Relaxed point defects in Mg2InSbN4 (Pmn21)

Each is one defect in a periodic cell, named by the atoms that it adds and removes. Nearby atoms may have rearranged, and its site needn't be the most stable one. Unless it was free, the lattice is the bulk crystal's, which may come from another functional.

One interstitial Cl atom (ClIn8Mg16N32Sb8, net moment 1 μB), relaxed in r2SCAN with the lattice free:
65
Lattice="6.8437 -5.9807 -5.5652 6.8431 -5.976 5.5592 -6.8588 -5.9934 5.5601" pbc="T T T"
Mg 5.151 -6.975 -2.791
N 3.467 -8.177 -2.411
N 5.018 -4.983 -2.124
N 6.827 -7.917 -2.039
N 1.502 -7.091 -0.525
In 3.473 -8.122 -0.211
Mg 1.686 -4.957 -0.158
Mg 1.677 -10.99 0.02
Mg 5.119 -10.984 0.015
Mg 11.944 -11.008 -0.022
Sb 6.827 -7.967 -0.042
Mg 5.07 -5.018 -0.005
Mg 8.519 -10.872 0.199
N -0.042 -9.92 0.563
N 6.771 -9.853 0.61
N 5.192 -7.031 0.606
N -0.01 -3.914 0.572
N 10.305 -9.998 0.744
N 3.384 -3.992 0.74
N 3.386 -10.037 0.777
Cl 2.35 -6.595 1.598
Mg 5.02 -12.977 2.717
Sb 10.288 -9.94 2.729
Mg 1.668 -12.983 2.758
Mg 8.507 -12.996 2.829
Sb 3.394 -9.992 2.804
In -0.022 -9.943 2.771
In 6.773 -9.914 2.773
Mg -1.676 -7.022 2.775
Mg 5.009 -7.029 2.773
In -0.004 -3.986 2.79
Sb 3.359 -3.996 2.77
N 3.366 -14.052 3.348
N 6.656 -14.06 3.313
N 8.636 -10.895 3.279
N -3.423 -8.055 3.345
N 1.769 -10.996 3.408
N 5.012 -11.013 3.418
N 4.953 -5.035 3.43
N 6.805 -7.886 3.529
N -1.795 -5.042 3.461
N 3.488 -8.199 3.646
N -0.034 -7.962 3.63
N 1.772 -4.805 3.698
Mg 1.767 -6.949 3.756
Sb 6.674 -14.077 5.322
In 3.367 -13.978 5.524
Mg 1.668 -11.025 5.518
Mg 5.15 -11.023 5.527
In -3.472 -7.984 5.531
Sb 6.832 -7.964 5.53
Sb -0.106 -8.05 5.628
In 3.493 -8.134 5.801
N -0.045 -9.978 6.126
N 1.586 -7.02 6.098
N 1.571 -12.992 6.224
N 5.227 -13.011 6.186
N -5.273 -6.995 6.215
N -1.675 -6.983 6.214
N 3.403 -10.211 6.318
N 5.254 -6.982 6.253
Mg 1.682 -13.002 8.338
In -0.063 -10.136 8.285
Sb 3.414 -10.126 8.301
N 1.782 -11.024 9.032
